Relaxed crystal structures

EuGa2H2 (P-3m1), relaxed in r2SCAN:
{"group": "P-3m1", "cell": {"a": 4.31, "c": 4.557}, "sites": [["Eu", "1a", 0, 0, 0], ["Ga", "2d", "1/3", "2/3", 0.4655], ["H", "2d", "1/3", "2/3", 0.0939]]}

Zn4Ga (P-3m1), relaxed in r2SCAN:
{"group": "P-3m1", "cell": {"a": 2.7, "c": 11.799}, "sites": [["Ga", "1a", 0, 0, 0], ["Zn", "2d", "1/3", "2/3", 0.2112], ["Zn", "2d", "1/3", "2/3", 0.5958]]}

Re3Ga2 (P-3m1), relaxed in r2SCAN:
{"group": "P-3m1", "cell": {"a": 2.811, "c": 10.968}, "sites": [["Re", "1a", 0, 0, 0], ["Re", "2d", "1/3", "2/3", 0.196], ["Ga", "2d", "1/3", "2/3", 0.6069]]}

Ga2Al3 (P-3m1), relaxed in r2SCAN:
{"group": "P-3m1", "cell": {"a": 2.856, "c": 11.745}, "sites": [["Al", "1a", 0, 0, 0], ["Al", "2d", "1/3", "2/3", 0.1944], ["Ga", "2d", "1/3", "2/3", 0.6062]]}

Pt2GaPb2 (P-3m1), relaxed in r2SCAN:
{"group": "P-3m1", "cell": {"a": 4.095, "c": 7.992}, "sites": [["Ga", "1a", 0, 0, 0], ["Pt", "2d", "1/3", "2/3", 0.1134], ["Pb", "2d", "1/3", "2/3", 0.6794]]}

Pt2Tl2Ga (P-3m1), relaxed in r2SCAN:
{"group": "P-3m1", "cell": {"a": 4.172, "c": 7.228}, "sites": [["Ga", "1a", 0, 0, 0], ["Pt", "2d", "1/3", "2/3", 0.1146], ["Tl", "2d", "1/3", "2/3", 0.6548]]}

Ir2GaBi2 (P-3m1), relaxed in r2SCAN:
{"group": "P-3m1", "cell": {"a": 4.161, "c": 7.79}, "sites": [["Ga", "1a", 0, 0, 0], ["Ir", "2d", "1/3", "2/3", 0.0983], ["Bi", "2d", "1/3", "2/3", 0.7065]]}

Pt2GaSn2 (P-3m1), relaxed in r2SCAN:
{"group": "P-3m1", "cell": {"a": 4.389, "c": 5.988}, "sites": [["Ga", "1a", 0, 0, 0], ["Pt", "2d", "1/3", "2/3", 0.188], ["Sn", "2d", "1/3", "2/3", 0.6662]]}

KPt2Ga2 (P-3m1), relaxed in r2SCAN:
{"group": "P-3m1", "cell": {"a": 4.186, "c": 7.865}, "sites": [["K", "1a", 0, 0, 0], ["Pt", "2d", "1/3", "2/3", 0.3125], ["Ga", "2d", "1/3", "2/3", 0.6344]]}

Y2GaH2 (P-3m1), relaxed in r2SCAN:
{"group": "P-3m1", "cell": {"a": 3.701, "c": 7.271}, "sites": [["Ga", "1a", 0, 0, 0], ["Y", "2d", "1/3", "2/3", 0.2952], ["H", "2d", "1/3", "2/3", 0.6013]]}
